Relaxed surfaces of PdTe (R3m)

Miller indices refer to the conventional cell with roughly a = 11.2 Å, c = 3.8 Å. A slab's termination, or an adsorbate's site, needn't be the most stable one. Unless it was free, the lattice is the bulk crystal's, which may come from another functional.

A (11-20) slab (9 Pd and 9 Te atoms), relaxed in r2SCAN:
18
Lattice="3.7691 0 0 1.2564 6.4631 0 0 0 29.2753" pbc="T T F"
Te 4.443 4.303 7.076
Pd 2.588 2.477 7.693
Te 0.74 1.053 8.919
Pd 2.517 4.884 9.061
Pd 2.525 2.416 10.496
Te 4.447 4.325 10.92
Te 1.891 1.075 12.732
Pd 1.216 5.622 13.21
Pd 3.726 1.607 14.638
Te 3.151 4.248 14.638
Pd 1.216 5.622 16.065
Te 1.891 1.075 16.544
Te 4.447 4.325 18.355
Pd 2.525 2.416 18.78
Pd 2.517 4.884 20.215
Te 0.74 1.053 20.356
Pd 2.588 2.477 21.582
Te 4.443 4.303 22.199

A (10-10) slab (15 Pd and 15 Te atoms), relaxed in r2SCAN with the first 14 atoms held:
30
Lattice="3.7691 0 0 0 11.1944 0 0 0 31.0451" pbc="T T F"
Pd 1.26 1.424 12.838
Pd 1.26 9.77 12.838
Pd 2.517 5.597 13.603
Te 3.192 0 14.21
Te 0.679 3.697 14.15
Te 0.679 7.498 14.15
Pd 2.517 4.173 16.07
Pd 2.517 7.021 16.07
Pd 0.004 0 16.835
Te 1.936 1.9 17.382
Te 0.679 5.597 17.442
Te 1.936 9.294 17.382
Pd 0.004 1.424 19.301
Pd 0.004 9.77 19.301
Pd 3.628 5.597 7.269
Te 1.741 3.713 7.613
Te 1.741 7.481 7.613
Pd 3.639 4.181 9.629
Pd 3.639 7.013 9.629
Pd 1.341 0 10.427
Te 3.24 1.852 10.836
Te 3.24 9.343 10.836
Te 1.831 5.597 10.973
Pd 1.454 5.597 20.029
Te 1.874 0 20.695
Te 3.432 3.648 20.697
Te 3.432 7.546 20.697
Pd 1.539 4.22 22.473
Pd 1.539 6.975 22.473
Te 3.433 5.597 23.897

A (41-50) slab (15 Pd and 15 Te atoms), relaxed in r2SCAN with the first 15 atoms held:
30
Lattice="3.7691 0 0 1.2564 17.0997 0 0 0 26.5119" pbc="T T F"
Te 3.192 13.85 10.91
Pd 1.26 3.997 11.409
Pd 2.517 8.239 11.371
Te 4.449 10.209 11.549
Pd 1.26 1.2 11.947
Te 0.679 6.476 12.268
Te 3.192 2.858 13.025
Pd 2.517 10.104 13.524
Pd 3.773 14.346 13.487
Te 1.936 16.316 13.665
Pd 2.517 7.307 14.063
Te 1.936 12.583 14.383
Te 0.679 8.965 15.141
Pd 3.773 3.353 15.602
Pd 3.773 16.211 15.64
Te 3.062 15.061 7.246
Pd 1.178 13.147 7.279
Te 3.062 11.36 7.967
Pd 1.319 2.178 9.338
Pd 1.207 14.995 9.307
Te 3.179 4.106 9.351
Pd 1.21 12.205 9.864
Te 3.232 0.431 10.034
Te 2.031 5.398 15.86
Pd 3.789 13.477 16.102
Te 2.026 1.549 16.606
Te 1.895 14.987 17.295
Pd 3.905 5.167 17.721
Pd 3.901 2.463 18.241
Te 2.031 4.091 19.373

A (02-21) slab (15 Pd and 15 Te atoms), relaxed in r2SCAN with the first 10 atoms held:
30
Lattice="6.9344 0 0 -2.1014 6.6083 0 0 0 28.2513" pbc="T T F"
Pd 0.032 0.044 12.185
Te 2.41 3.296 13.091
Pd 4.865 4.24 13.699
Pd 2.566 5.921 13.699
Te 5.878 1.774 14.046
Te -0.09 6.139 14.046
Pd 1.398 1.912 15.16
Te 3.776 5.163 16.066
Pd 6.033 1.18 16.675
Pd -0.703 6.107 16.675
Te 4.649 6.357 7.397
Te 4.147 2.429 7.991
Te 1.058 4.688 7.991
Pd 2.169 0.538 8.107
Pd -0.145 2.23 8.107
Pd 3.493 4.777 9.17
Te 1.107 1.514 10.304
Pd 3.554 2.367 10.684
Pd 1.179 4.104 10.684
Te 5.454 4.286 11.047
Te 2.431 6.496 11.047
Te 3.35 1.456 16.996
Te 0.373 3.634 16.996
Pd 2.627 3.592 18.42
Te 0.232 0.317 19.032
Pd 2.721 0.99 19.523
Pd 0.119 2.894 19.523
Te 4.553 2.748 20.395
Te 1.239 5.171 20.395
Pd 3.789 5.181 20.392
